Trigonal HgIn4Sb4Te from first principles

HgIn4Sb4Te was built from HgIn4As4Se (R3m; itself a constructed crystal) by replacing Se by Te, then replacing As by Sb.

Method
Structure relaxed by r2SCAN in the program VASP. Also run on that structure: the hybrid HSE06 (VASP). Relaxed separately: PBEsol (VASP) and the machine-learned potential MACE-MPA-0.

Computing times, on virtual CPUs of a shared AMD EPYC server
Method | k-points | One run
r2SCAN (VASP) | 7×7×7 | 3.8 min on 8 CPUs
PBEsol (VASP) | 7×7×7 | 3 min on 4 CPUs
r2SCAN+D3(BJ) (VASP) | 7×7×7 | 42 min on 2 CPUs
HSE06 (VASP) | 4×4×4 | 22 min on 16 CPUs
MACE-MPA-0 | n/a | under 1 s on 1 CPU
One run is the wall time to compute the 10-atom cell from scratch, at fixed geometry with those k-points, plus any analysis of its bands, orbitals and charges, which differs between methods.

Spin-orbit coupling is left out of the properties listed below, though the crystal holds Hg, Sb and Te.

Structure
The crystal is trigonal (R3m). Its primitive cell in extended XYZ format, in Å:
10
Lattice="0 4.0197 2.3208 0 -4.0197 2.3208 18.9529 1.3399 -2.3208" pbc="T T T"
Sb 2.732 0 0
Sb 14.074 0 0
Sb 6.504 -1.34 2.321
Sb 10.288 1.34 2.321
Te 17.818 2.68 0
In 11.227 0 0
In 3.655 -1.34 2.321
In 14.995 2.68 0
In 7.442 1.34 2.321
Hg 18.934 1.34 2.321

Hg has 1 Sb at 2.75 and 3 Te at 2.90 Å.

Properties
Property | Method and value
Band gap (eV) | r2SCAN gives 0.00, HSE06 gives 0.19, PBEsol gives 0.00
Formation energy (eV/atom) | r2SCAN gives −0.239, PBEsol gives −0.091, MACE-MPA-0 gives −0.134
Volume per atom (Å³) | r2SCAN gives 35.36, PBEsol gives 34.70, MACE-MPA-0 gives 36.37
Bulk modulus (GPa) | MACE-MPA-0 gives 40

It has no band gap in r2SCAN.

Stability
At 0 K, MACE-MPA-0 finds no imaginary vibration in a supercell of 40 atoms.